Relaxed structures from a DFT study of W(NtBu)2(NMe2)2 adsorbed on hydroxylated anatase TiO2(001), with 4.7 terminal OH per nm²

They can include metastable forms and reference structures, such as a clean host or a free molecule. Learned potentials proposed many of the starting structures, and made any amorphous part.

A slab (C12H54N4O156Ti72W), relaxed in r2SCAN+rVV10 with the first 126 atoms held:
299
Lattice="16.0162 0 0 0 16.0162 0 0 0 36" pbc="T T F"
H 9.958 5.551 5
H 1.95 13.559 5
H 14.754 0.463 5.51
H 6.746 8.471 5.51
H 10.25 1.409 5.616
H 2.242 9.417 5.616
O 10.219 4.954 5.709
H 6.497 6.484 5.725
O 2.211 12.962 5.709
H 14.505 14.492 5.725
H 12.298 1.502 5.768
O 13.131 2.053 5.821
H 9.249 3.735 5.76
O 5.84 5.739 5.788
O 7.384 7.803 5.818
H 4.29 9.51 5.768
O 5.123 10.061 5.821
H 1.241 11.743 5.76
O 13.848 13.747 5.788
O 15.392 15.811 5.818
O 10.915 0.749 5.883
O 8.667 2.93 5.881
O 2.907 8.757 5.883
O 0.658 10.938 5.881
O 6.492 1.167 6.598
O 1.571 1.506 6.622
O 3.839 3.863 6.621
O 14.852 4.218 6.598
O 1.2 6.479 6.627
O 14.5 9.176 6.598
O 9.579 9.515 6.622
O 11.848 11.871 6.621
O 6.844 12.226 6.598
O 9.208 14.487 6.627
O 12.167 6.858 6.658
O 4.159 14.866 6.658
Ti 13.693 2.987 7.22
Ti 5.073 5.052 7.205
Ti 11.011 5.653 7.233
Ti 5.685 10.995 7.22
Ti 13.081 13.06 7.205
Ti 3.003 13.661 7.233
Ti 0.365 0.361 7.269
Ti 7.715 2.343 7.252
Ti 2.356 7.69 7.28
Ti 8.373 8.369 7.269
Ti 15.723 10.351 7.252
Ti 10.364 15.698 7.28
Ti 5.368 0.027 7.417
Ti 2.706 2.705 7.414
Ti 0.011 5.345 7.405
Ti 13.376 8.035 7.417
Ti 10.714 10.713 7.414
Ti 8.019 13.353 7.405
O 12.133 4.129 7.643
O 9.47 6.822 7.65
O 4.125 12.137 7.643
O 1.462 14.83 7.65
O 6.531 3.824 7.693
O 3.888 6.589 7.657
O 14.539 11.832 7.693
O 11.896 14.597 7.657
O 9.057 1.023 7.778
O 4.028 1.355 7.785
O 14.994 1.624 7.752
O 1.326 3.99 7.78
O 14.694 6.686 7.775
O 1.049 9.031 7.778
O 12.036 9.363 7.785
O 6.986 9.632 7.752
O 9.335 11.998 7.78
O 6.686 14.694 7.775
O 0.06 0.046 9.237
O 10.711 0.019 9.233
O 8.052 2.701 9.218
O 13.377 2.707 9.204
O 5.367 5.364 9.187
O 10.733 5.395 9.197
O 2.703 8.027 9.233
O 8.069 8.054 9.237
O 0.044 10.709 9.218
O 5.369 10.715 9.204
O 2.725 13.403 9.197
O 13.375 13.373 9.187
O 5.392 0.047 9.333
O 2.711 2.708 9.337
O 0.035 5.372 9.328
O 13.4 8.055 9.333
O 10.719 10.716 9.337
O 8.043 13.38 9.328
Ti 6.707 4.029 9.633
Ti 12.032 4.013 9.639
Ti 4.057 6.707 9.639
Ti 9.362 6.693 9.65
Ti 4.024 12.021 9.639
Ti 14.715 12.037 9.633
Ti 1.354 14.701 9.65
Ti 12.065 14.715 9.639
Ti 4.034 1.363 9.728
Ti 9.363 1.35 9.663
Ti 14.718 1.375 9.658
Ti 1.37 4.038 9.727
Ti 14.708 6.693 9.728
Ti 1.355 9.358 9.663
Ti 6.71 9.383 9.658
Ti 12.042 9.371 9.728
Ti 9.378 12.046 9.727
Ti 6.7 14.701 9.728
O 2.705 0.021 10.096
O 8.034 0.018 10.125
O 13.389 0.027 10.058
O 0.03 2.708 10.119
O 5.373 2.7 10.103
O 10.705 2.7 10.059
O 2.707 5.369 10.093
O 8.041 5.367 10.06
O 13.372 5.361 10.093
O 0.026 8.026 10.125
O 5.381 8.035 10.058
O 10.713 8.029 10.096
O 2.697 10.708 10.059
O 8.038 10.716 10.119
O 13.381 10.708 10.103
O 0.033 13.375 10.06
O 5.364 13.369 10.093
O 10.715 13.377 10.093
O 12.034 4.038 11.604
O 9.372 6.675 11.631
O 4.072 12.001 11.606
O 1.356 14.702 11.631
O 4.07 1.317 11.685
O 9.376 1.378 11.695
O 14.703 1.355 11.651
O 1.338 4.059 11.689
O 6.699 4.054 11.688
O 4.068 6.688 11.659
O 14.708 6.685 11.697
O 1.373 9.376 11.692
O 6.665 9.385 11.654
O 12.023 9.388 11.703
O 9.404 12.005 11.689
O 14.752 12.029 11.665
O 6.687 14.707 11.697
O 12.045 14.739 11.661
Ti 0.016 2.697 12.032
Ti 13.351 5.374 12.03
Ti 10.648 8.064 12.045
Ti 5.388 13.341 12.034
Ti 2.711 16.01 12.021
Ti 13.37 0.026 12.1
Ti 8.044 0.065 12.121
Ti 5.359 2.723 12.122
Ti 10.72 2.711 12.077
Ti 2.75 5.345 12.102
Ti 8.024 5.368 12.105
Ti 0.061 8.043 12.116
Ti 5.374 8.018 12.084
Ti 8.082 10.641 12.055
Ti 2.71 10.716 12.066
Ti 13.416 10.713 12.109
Ti 0.02 13.367 12.087
Ti 10.723 13.396 12.084
O 1.379 1.364 12.38
O 3.982 3.977 12.448
O 14.667 4.007 12.424
O 12.021 6.709 12.435
O 9.317 9.31 12.443
O 4.024 14.653 12.42
O 12.058 1.368 12.533
O 9.393 4.067 12.508
O 1.352 6.678 12.539
O 6.758 6.773 12.539
O 4.034 9.349 12.529
O 14.711 9.33 12.545
O 6.744 12.023 12.454
O 1.392 12.08 12.491
O 12.113 12.1 12.477
O 9.333 14.697 12.502
O 14.736 14.73 12.545
O 6.704 1.354 12.582
O 0.004 2.666 13.973
O 11.004 3.004 13.965
O 13.334 5.337 13.991
O 10.598 7.971 14.013
O 2.964 11.007 13.953
O 10.546 13.239 13.987
O 5.354 13.325 13.993
O 2.694 16.013 13.959
O 13.483 0.132 14.097
O 5.226 2.588 14.08
O 2.618 5.264 14.072
O 8.094 5.381 14.125
O 15.976 7.923 14.12
O 8.004 10.591 14.055
O 13.346 10.662 14.053
O 0.164 13.483 14.087
O 7.954 15.919 14.125
O 5.343 8.023 14.151
Ti 1.401 1.379 14.273
Ti 14.685 4.01 14.329
Ti 12.021 6.704 14.327
Ti 6.697 11.986 14.336
Ti 4.049 14.694 14.337
Ti 11.824 11.823 14.429
Ti 12.338 1.684 14.506
Ti 9.696 4.344 14.469
Ti 1.051 6.396 14.483
Ti 14.426 9.094 14.54
Ti 4.253 9.664 14.479
Ti 1.695 12.381 14.462
Ti 9.052 14.389 14.467
Ti 15.021 15.038 14.511
Ti 6.397 1.077 14.555
Ti 3.821 3.865 14.624
H 6.151 4.476 14.586
O 5.491 5.185 14.615
Ti 6.681 6.777 14.566
Ti 9.334 9.316 14.553
O 10.642 10.569 14.756
O 2.57 2.553 14.94
O 0.214 0.172 15.072
O 15.894 5.18 15.057
O 10.833 5.553 15.14
O 13.186 7.89 15.061
O 5.504 10.796 15.051
O 7.89 13.165 15.078
O 2.854 13.568 15.144
O 5.194 15.862 15.117
O 13.566 2.838 15.154
O 8.02 7.985 15.164
O 11.346 1.134 15.88
O 9.211 3.261 15.887
O 3.224 9.197 15.876
O 1.147 11.331 15.868
O 10.043 14.943 15.938
H 10.809 0.288 15.96
O 7.07 1.834 15.997
H 7.871 2.425 16.045
O 1.915 7.009 16.014
H 2.673 8.362 15.974
O 15.073 9.786 16.028
O 12.297 12.62 15.974
O 14.332 14.26 16.045
H 9.888 2.583 16.083
H 15.801 10.457 16.073
H 1.803 10.633 16.074
H 13.068 13.232 16.089
H 10.722 14.291 16.183
H 2.528 6.362 16.394
O 3.884 4.15 16.451
H 11.577 8.953 16.564
N 6.476 6.715 16.739
H 10.552 7.5 16.711
N 9.5 9.346 16.729
H 14.953 14.009 16.737
H 6.472 4.588 16.773
H 3.315 3.543 16.936
H 8.091 5.331 16.868
H 4.534 5.975 17.043
H 4.66 7.765 16.971
C 10.691 8.531 17.044
H 8.903 11.356 17.013
H 10.656 11.078 17.112
H 5.151 11.932 17.091
C 7.05 5.424 17.177
C 5.128 6.847 17.316
W 7.732 8.34 17.284
C 9.675 10.668 17.358
N 6.653 9.681 17.639
H 6.807 12.348 17.584
C 5.843 11.968 17.932
H 4.024 9.872 18.004
H 10.848 8.514 18.126
H 7.021 5.364 18.268
H 5.196 6.883 18.41
H 9.604 10.57 18.446
C 5.996 10.583 18.572
H 5.453 12.671 18.671
N 8.329 7.67 18.788
C 4.612 10.019 18.909
H 10.527 6.196 19.225
H 9.113 5.14 19.322
H 4.706 9.063 19.428
H 4.084 10.716 19.563
H 7.8 11.139 19.65
C 9.661 5.931 19.834
C 6.82 10.706 19.854
C 8.769 7.159 20.06
H 10.462 8.513 20.243
H 6.959 9.723 20.304
H 6.963 5.992 20.391
H 6.302 11.348 20.569
H 10.017 5.541 20.79
C 9.567 8.24 20.802
C 7.542 6.768 20.894
H 8.966 9.136 20.952
H 6.893 7.631 21.054
H 9.879 7.862 21.778
H 7.857 6.384 21.866

A slab (C12H54N4O156Ti72W), relaxed in r2SCAN+rVV10 with the first 126 atoms held:
299
Lattice="16.0162 0 0 0 16.0162 0 0 0 36" pbc="T T F"
H 9.958 5.551 5
H 1.95 13.559 5
H 14.754 0.463 5.51
H 6.746 8.471 5.51
H 10.25 1.409 5.616
H 2.242 9.417 5.616
O 10.219 4.954 5.709
H 6.497 6.484 5.725
O 2.211 12.962 5.709
H 14.505 14.492 5.725
H 12.298 1.502 5.768
O 13.131 2.053 5.821
H 9.249 3.735 5.76
O 5.84 5.739 5.788
O 7.384 7.803 5.818
H 4.29 9.51 5.768
O 5.123 10.061 5.821
H 1.241 11.743 5.76
O 13.848 13.747 5.788
O 15.392 15.811 5.818
O 10.915 0.749 5.883
O 8.667 2.93 5.881
O 2.907 8.757 5.883
O 0.658 10.938 5.881
O 6.492 1.167 6.598
O 1.571 1.506 6.622
O 3.839 3.863 6.621
O 14.852 4.218 6.598
O 1.2 6.479 6.627
O 14.5 9.176 6.598
O 9.579 9.515 6.622
O 11.848 11.871 6.621
O 6.844 12.226 6.598
O 9.208 14.487 6.627
O 12.167 6.858 6.658
O 4.159 14.866 6.658
Ti 13.693 2.987 7.22
Ti 5.073 5.052 7.205
Ti 11.011 5.653 7.233
Ti 5.685 10.995 7.22
Ti 13.081 13.06 7.205
Ti 3.003 13.661 7.233
Ti 0.365 0.361 7.269
Ti 7.715 2.343 7.252
Ti 2.356 7.69 7.28
Ti 8.373 8.369 7.269
Ti 15.723 10.351 7.252
Ti 10.364 15.698 7.28
Ti 5.368 0.027 7.417
Ti 2.706 2.705 7.414
Ti 0.011 5.345 7.405
Ti 13.376 8.035 7.417
Ti 10.714 10.713 7.414
Ti 8.019 13.353 7.405
O 12.133 4.129 7.643
O 9.47 6.822 7.65
O 4.125 12.137 7.643
O 1.462 14.83 7.65
O 6.531 3.824 7.693
O 3.888 6.589 7.657
O 14.539 11.832 7.693
O 11.896 14.597 7.657
O 9.057 1.023 7.778
O 4.028 1.355 7.785
O 14.994 1.624 7.752
O 1.326 3.99 7.78
O 14.694 6.686 7.775
O 1.049 9.031 7.778
O 12.036 9.363 7.785
O 6.986 9.632 7.752
O 9.335 11.998 7.78
O 6.686 14.694 7.775
O 0.06 0.046 9.237
O 10.711 0.019 9.233
O 8.052 2.701 9.218
O 13.377 2.707 9.204
O 5.367 5.364 9.187
O 10.733 5.395 9.197
O 2.703 8.027 9.233
O 8.069 8.054 9.237
O 0.044 10.709 9.218
O 5.369 10.715 9.204
O 2.725 13.403 9.197
O 13.375 13.373 9.187
O 5.392 0.047 9.333
O 2.711 2.708 9.337
O 0.035 5.372 9.328
O 13.4 8.055 9.333
O 10.719 10.716 9.337
O 8.043 13.38 9.328
Ti 6.707 4.029 9.633
Ti 12.032 4.013 9.639
Ti 4.057 6.707 9.639
Ti 9.362 6.693 9.65
Ti 4.024 12.021 9.639
Ti 14.715 12.037 9.633
Ti 1.354 14.701 9.65
Ti 12.065 14.715 9.639
Ti 4.034 1.363 9.728
Ti 9.363 1.35 9.663
Ti 14.718 1.375 9.658
Ti 1.37 4.038 9.727
Ti 14.708 6.693 9.728
Ti 1.355 9.358 9.663
Ti 6.71 9.383 9.658
Ti 12.042 9.371 9.728
Ti 9.378 12.046 9.727
Ti 6.7 14.701 9.728
O 2.705 0.021 10.096
O 8.034 0.018 10.125
O 13.389 0.027 10.058
O 0.03 2.708 10.119
O 5.373 2.7 10.103
O 10.705 2.7 10.059
O 2.707 5.369 10.093
O 8.041 5.367 10.06
O 13.372 5.361 10.093
O 0.026 8.026 10.125
O 5.381 8.035 10.058
O 10.713 8.029 10.096
O 2.697 10.708 10.059
O 8.038 10.716 10.119
O 13.381 10.708 10.103
O 0.033 13.375 10.06
O 5.364 13.369 10.093
O 10.715 13.377 10.093
O 12.075 3.989 11.627
O 9.351 6.72 11.627
O 4.021 12.044 11.632
O 1.393 14.676 11.647
O 4.023 1.393 11.688
O 9.36 1.379 11.698
O 14.702 1.368 11.652
O 1.394 3.998 11.672
O 6.726 4.021 11.67
O 4.055 6.691 11.668
O 14.709 6.694 11.692
O 1.386 9.345 11.68
O 6.703 9.364 11.656
O 12.046 9.372 11.687
O 9.356 12.051 11.666
O 14.69 12.061 11.665
O 6.719 14.691 11.693
O 12.056 14.715 11.677
Ti 0.036 2.663 12.042
Ti 13.377 5.336 12.027
Ti 10.695 8.024 12.025
Ti 8.015 10.706 12.038
Ti 5.319 13.404 12.044
Ti 2.744 15.984 12.04
Ti 8.045 0.046 12.123
Ti 13.355 0.04 12.103
Ti 5.401 2.712 12.097
Ti 10.693 2.727 12.111
Ti 8.077 5.329 12.089
Ti 2.704 5.375 12.086
Ti 5.38 8.006 12.091
Ti 0.036 8.057 12.119
Ti 2.723 10.674 12.072
Ti 13.388 10.72 12.126
Ti 0.006 13.36 12.069
Ti 10.716 13.379 12.089
O 1.369 1.312 12.444
O 14.741 4.016 12.43
O 9.438 4.096 12.439
O 12.038 6.684 12.388
O 9.38 9.395 12.42
O 1.338 12.007 12.433
O 6.669 12.036 12.441
O 4.077 14.745 12.434
O 1.351 6.691 12.515
O 6.744 6.734 12.527
O 4.084 9.367 12.516
O 12.045 12.053 12.538
O 9.358 14.713 12.526
O 14.77 14.767 12.504
O 6.642 1.319 12.553
O 12.065 1.37 12.561
O 4.068 4.035 12.551
O 14.719 9.375 12.576
O 2.818 0.071 14.032
O 0.033 2.657 14.007
O 2.419 5.113 13.976
O 13.372 5.335 13.962
O 8.159 5.469 14.048
O 10.689 8.017 13.963
O 8.034 10.715 13.997
O 2.818 10.808 13.99
O 10.394 13.081 13.977
O 5.375 13.431 14.018
O 13.506 0.111 14.092
O 10.82 2.845 14.063
O 15.938 7.888 14.11
O 5.44 8.073 14.11
O 13.196 10.562 14.076
O 0.038 13.374 14.051
O 5.38 2.716 14.182
O 8.023 15.985 14.152
Ti 1.403 1.354 14.323
Ti 14.703 4.001 14.345
Ti 12.027 6.67 14.298
Ti 9.374 9.367 14.329
Ti 6.683 12.034 14.329
Ti 1.583 12.263 14.367
Ti 12.316 1.661 14.54
Ti 3.728 3.798 14.498
Ti 1.021 6.37 14.482
Ti 6.992 6.998 14.481
Ti 4.304 9.641 14.511
Ti 11.696 11.72 14.508
Ti 9.051 14.375 14.478
Ti 4.092 14.759 14.527
Ti 15.006 15.005 14.468
Ti 6.636 1.39 14.575
H 8.932 1.919 14.586
O 8.221 2.577 14.62
Ti 9.546 4.261 14.626
Ti 14.382 9.06 14.559
O 2.759 13.488 14.705
O 10.851 5.484 14.978
O 0.259 0.094 15.05
O 2.577 2.548 15.051
O 13.539 2.85 15.135
O 15.854 5.182 15.127
O 13.186 7.83 15.109
O 8.185 8.179 15.074
O 10.527 10.495 15.148
O 5.51 10.852 15.076
O 7.822 13.237 15.123
O 5.41 0.025 15.152
O 4.199 4.794 15.918
O 2.08 6.906 15.89
O 12.24 12.692 15.898
O 10.114 14.837 15.922
H 10.96 0.15 16.024
O 11.543 0.957 15.956
H 5.04 5.337 15.998
O 6.402 6.09 15.992
H 2.872 8.284 16.03
O 3.471 9.081 15.977
O 15.068 9.805 15.997
O 1.075 11.436 15.979
H 13.04 13.29 15.971
O 14.331 14.179 15.997
H 2.772 6.247 16.101
H 15.796 10.482 16.056
H 10.78 14.149 16.12
H 1.734 10.803 16.306
O 9.183 4.224 16.443
H 7.064 5.481 16.355
H 4.362 12.466 16.51
H 14.955 13.618 16.474
N 6.703 1.544 16.748
H 5.84 13.442 16.699
N 4.029 14.552 16.7
H 8.828 1.565 16.777
H 9.771 4.808 16.934
H 8.099 15.957 16.865
H 5.643 3.354 17
C 4.799 13.332 17.012
H 2.039 15.213 16.976
H 7.432 3.485 17.09
H 2.26 13.451 17.063
C 7.999 0.979 17.18
H 1.512 2.848 17.157
W 5.081 0.277 17.275
C 6.56 2.884 17.346
C 2.699 14.417 17.319
H 1.088 1.204 17.682
N 3.759 1.364 17.672
C 1.481 2.17 18.009
H 3.575 3.992 18.061
H 4.792 13.159 18.091
H 8.062 1.004 18.271
H 6.513 2.797 18.438
H 2.792 14.475 18.409
C 2.876 2.014 18.628
H 0.794 2.578 18.753
N 5.764 15.65 18.755
C 3.443 3.397 18.964
H 7.197 13.409 19.084
H 8.286 14.797 19.193
H 4.407 3.301 19.468
H 2.755 3.919 19.632
H 2.34 0.205 19.709
C 7.498 14.25 19.712
C 2.78 1.183 19.908
C 6.297 15.161 19.999
H 4.915 13.488 20.178
H 3.772 1.039 20.335
H 7.515 0.913 20.359
H 2.155 1.698 20.64
H 7.907 13.856 20.644
C 5.218 14.367 20.748
C 6.736 0.337 20.86
H 4.338 14.983 20.93
H 5.893 0.999 21.061
H 5.611 14.029 21.708
H 7.134 15.998 21.813

A slab (C12H54N4O156Ti72W), relaxed in r2SCAN+rVV10 with the first 126 atoms held:
299
Lattice="16.0162 0 0 0 16.0162 0 0 0 36" pbc="T T F"
H 9.958 5.551 5
H 1.95 13.559 5
H 14.754 0.463 5.51
H 6.746 8.471 5.51
H 10.25 1.409 5.616
H 2.242 9.417 5.616
O 10.219 4.954 5.709
H 6.497 6.484 5.725
O 2.211 12.962 5.709
H 14.505 14.492 5.725
H 12.298 1.502 5.768
O 13.131 2.053 5.821
H 9.249 3.735 5.76
O 5.84 5.739 5.788
O 7.384 7.803 5.818
H 4.29 9.51 5.768
O 5.123 10.061 5.821
H 1.241 11.743 5.76
O 13.848 13.747 5.788
O 15.392 15.811 5.818
O 10.915 0.749 5.883
O 8.667 2.93 5.881
O 2.907 8.757 5.883
O 0.658 10.938 5.881
O 6.492 1.167 6.598
O 1.571 1.506 6.622
O 3.839 3.863 6.621
O 14.852 4.218 6.598
O 1.2 6.479 6.627
O 14.5 9.176 6.598
O 9.579 9.515 6.622
O 11.848 11.871 6.621
O 6.844 12.226 6.598
O 9.208 14.487 6.627
O 12.167 6.858 6.658
O 4.159 14.866 6.658
Ti 13.693 2.987 7.22
Ti 5.073 5.052 7.205
Ti 11.011 5.653 7.233
Ti 5.685 10.995 7.22
Ti 13.081 13.06 7.205
Ti 3.003 13.661 7.233
Ti 0.365 0.361 7.269
Ti 7.715 2.343 7.252
Ti 2.356 7.69 7.28
Ti 8.373 8.369 7.269
Ti 15.723 10.351 7.252
Ti 10.364 15.698 7.28
Ti 5.368 0.027 7.417
Ti 2.706 2.705 7.414
Ti 0.011 5.345 7.405
Ti 13.376 8.035 7.417
Ti 10.714 10.713 7.414
Ti 8.019 13.353 7.405
O 12.133 4.129 7.643
O 9.47 6.822 7.65
O 4.125 12.137 7.643
O 1.462 14.83 7.65
O 6.531 3.824 7.693
O 3.888 6.589 7.657
O 14.539 11.832 7.693
O 11.896 14.597 7.657
O 9.057 1.023 7.778
O 4.028 1.355 7.785
O 14.994 1.624 7.752
O 1.326 3.99 7.78
O 14.694 6.686 7.775
O 1.049 9.031 7.778
O 12.036 9.363 7.785
O 6.986 9.632 7.752
O 9.335 11.998 7.78
O 6.686 14.694 7.775
O 0.06 0.046 9.237
O 10.711 0.019 9.233
O 8.052 2.701 9.218
O 13.377 2.707 9.204
O 5.367 5.364 9.187
O 10.733 5.395 9.197
O 2.703 8.027 9.233
O 8.069 8.054 9.237
O 0.044 10.709 9.218
O 5.369 10.715 9.204
O 2.725 13.403 9.197
O 13.375 13.373 9.187
O 5.392 0.047 9.333
O 2.711 2.708 9.337
O 0.035 5.372 9.328
O 13.4 8.055 9.333
O 10.719 10.716 9.337
O 8.043 13.38 9.328
Ti 6.707 4.029 9.633
Ti 12.032 4.013 9.639
Ti 4.057 6.707 9.639
Ti 9.362 6.693 9.65
Ti 4.024 12.021 9.639
Ti 14.715 12.037 9.633
Ti 1.354 14.701 9.65
Ti 12.065 14.715 9.639
Ti 4.034 1.363 9.728
Ti 9.363 1.35 9.663
Ti 14.718 1.375 9.658
Ti 1.37 4.038 9.727
Ti 14.708 6.693 9.728
Ti 1.355 9.358 9.663
Ti 6.71 9.383 9.658
Ti 12.042 9.371 9.728
Ti 9.378 12.046 9.727
Ti 6.7 14.701 9.728
O 2.705 0.021 10.096
O 8.034 0.018 10.125
O 13.389 0.027 10.058
O 0.03 2.708 10.119
O 5.373 2.7 10.103
O 10.705 2.7 10.059
O 2.707 5.369 10.093
O 8.041 5.367 10.06
O 13.372 5.361 10.093
O 0.026 8.026 10.125
O 5.381 8.035 10.058
O 10.713 8.029 10.096
O 2.697 10.708 10.059
O 8.038 10.716 10.119
O 13.381 10.708 10.103
O 0.033 13.375 10.06
O 5.364 13.369 10.093
O 10.715 13.377 10.093
O 14.706 1.376 11.64
O 12.07 3.992 11.627
O 9.345 6.719 11.637
O 4.007 12.057 11.631
O 4.016 1.396 11.687
O 9.352 1.386 11.698
O 1.391 4.001 11.671
O 6.733 4.014 11.669
O 4.057 6.695 11.671
O 14.705 6.696 11.693
O 1.378 9.357 11.68
O 6.709 9.363 11.652
O 12.046 9.369 11.683
O 9.356 12.057 11.674
O 14.69 12.057 11.662
O 1.388 14.674 11.651
O 6.717 14.688 11.692
O 12.058 14.716 11.68
Ti 0.038 2.671 12.042
Ti 13.372 5.34 12.027
Ti 10.688 8.022 12.023
Ti 8.013 10.715 12.037
Ti 5.31 13.41 12.044
Ti 2.738 15.984 12.041
Ti 8.041 0.044 12.119
Ti 13.363 0.054 12.095
Ti 5.4 2.706 12.092
Ti 10.686 2.729 12.109
Ti 8.07 5.32 12.105
Ti 2.707 5.384 12.08
Ti 5.389 8.013 12.099
Ti 0.034 8.062 12.116
Ti 2.716 10.683 12.077
Ti 13.385 10.71 12.123
Ti 10.728 13.383 12.094
Ti 16.011 13.357 12.067
O 1.363 1.312 12.445
O 14.737 4.022 12.43
O 12.032 6.687 12.389
O 9.381 9.402 12.417
O 6.656 12.033 12.439
O 4.072 14.749 12.437
O 6.633 1.309 12.541
O 12.054 1.373 12.542
O 4.069 4.04 12.54
O 9.445 4.107 12.46
O 1.352 6.698 12.511
O 6.749 6.721 12.538
O 4.074 9.375 12.501
O 1.323 12.015 12.464
O 12.045 12.046 12.537
O 9.354 14.708 12.524
O 14.768 14.753 12.499
O 14.719 9.372 12.574
O 2.819 0.077 14.032
O 13.601 0.221 14.027
O 0.032 2.665 14.007
O 2.414 5.113 13.967
O 13.354 5.329 13.964
O 10.689 8.031 13.962
O 8.023 10.71 13.995
O 2.832 10.824 13.989
O 10.453 13.133 14.004
O 5.366 13.434 14.021
O 10.822 2.817 14.069
O 8.089 5.406 14.108
O 15.942 7.893 14.11
O 5.484 8.132 14.073
O 13.182 10.533 14.064
O 16.003 13.356 14.096
O 8.016 15.98 14.147
O 5.371 2.71 14.165
Ti 1.404 1.363 14.324
Ti 14.706 4.013 14.344
Ti 12.014 6.668 14.3
Ti 9.373 9.376 14.321
Ti 6.677 12.04 14.324
Ti 1.564 12.258 14.398
Ti 12.35 1.671 14.518
Ti 3.73 3.802 14.479
Ti 1.022 6.376 14.474
Ti 7.016 6.979 14.496
Ti 4.32 9.655 14.492
Ti 11.71 11.714 14.513
Ti 9.051 14.385 14.473
Ti 4.077 14.758 14.538
Ti 15.034 15.003 14.463
Ti 6.622 1.386 14.568
H 8.913 1.897 14.572
O 8.206 2.559 14.59
Ti 14.377 9.052 14.561
Ti 9.553 4.221 14.659
O 2.736 13.496 14.721
O 2.581 2.557 15.042
O 10.805 5.507 14.97
O 0.271 0.107 15.063
O 13.541 2.872 15.147
O 15.85 5.196 15.125
O 13.182 7.819 15.111
O 8.181 8.178 15.074
O 10.51 10.509 15.143
O 5.513 10.864 15.09
O 7.837 13.232 15.106
O 5.407 0.022 15.155
O 11.69 0.855 15.947
O 4.218 4.804 15.887
O 2.093 6.901 15.881
O 12.327 12.583 15.93
H 11.006 0.13 16.002
H 5.037 5.374 15.993
H 2.901 8.26 16.001
O 3.509 9.051 15.96
O 15.057 9.799 15.997
O 1.125 11.358 15.978
H 13.095 13.217 15.997
O 14.112 14.445 15.977
O 10.063 14.881 15.955
H 2.782 6.231 16.069
O 6.268 6.316 16.074
H 15.793 10.465 16.078
H 1.779 10.695 16.249
H 10.682 14.172 16.201
H 13.566 15.151 16.355
O 9.439 3.922 16.465
H 4.401 12.494 16.538
N 6.673 1.594 16.728
H 5.862 13.504 16.698
N 4.027 14.574 16.712
H 8.799 1.59 16.763
H 6.091 6.978 16.752
H 7.369 3.584 16.895
H 8.048 15.991 16.88
H 5.596 3.391 16.973
H 10.046 4.464 16.98
C 4.828 13.375 17.026
H 2.024 15.192 17
H 1.454 2.88 17.099
H 2.282 13.438 17.095
C 7.962 1.021 17.174
W 5.053 0.325 17.27
C 6.551 2.965 17.261
C 2.704 14.414 17.342
H 1.046 1.229 17.616
N 3.715 1.402 17.637
C 1.426 2.199 17.948
H 3.504 4.032 18.001
H 4.838 13.213 18.107
H 8.021 1.069 18.264
H 6.605 2.936 18.356
H 2.805 14.48 18.43
C 2.818 2.055 18.578
H 0.73 2.597 18.689
N 5.725 15.732 18.769
C 3.378 3.441 18.908
H 7.19 13.526 19.186
H 8.251 14.937 19.28
H 4.345 3.352 19.406
H 2.69 3.962 19.577
H 2.283 0.25 19.665
C 7.463 14.388 19.797
C 2.712 1.233 19.863
C 6.24 15.283 20.036
H 4.877 13.596 20.216
H 3.699 1.101 20.304
H 7.417 1.064 20.372
H 2.072 1.749 20.582
H 7.859 14.027 20.748
C 5.16 14.486 20.779
C 6.64 0.488 20.875
H 4.268 15.092 20.938
H 5.782 1.14 21.041
H 7.025 0.165 21.844
H 5.541 14.166 21.75
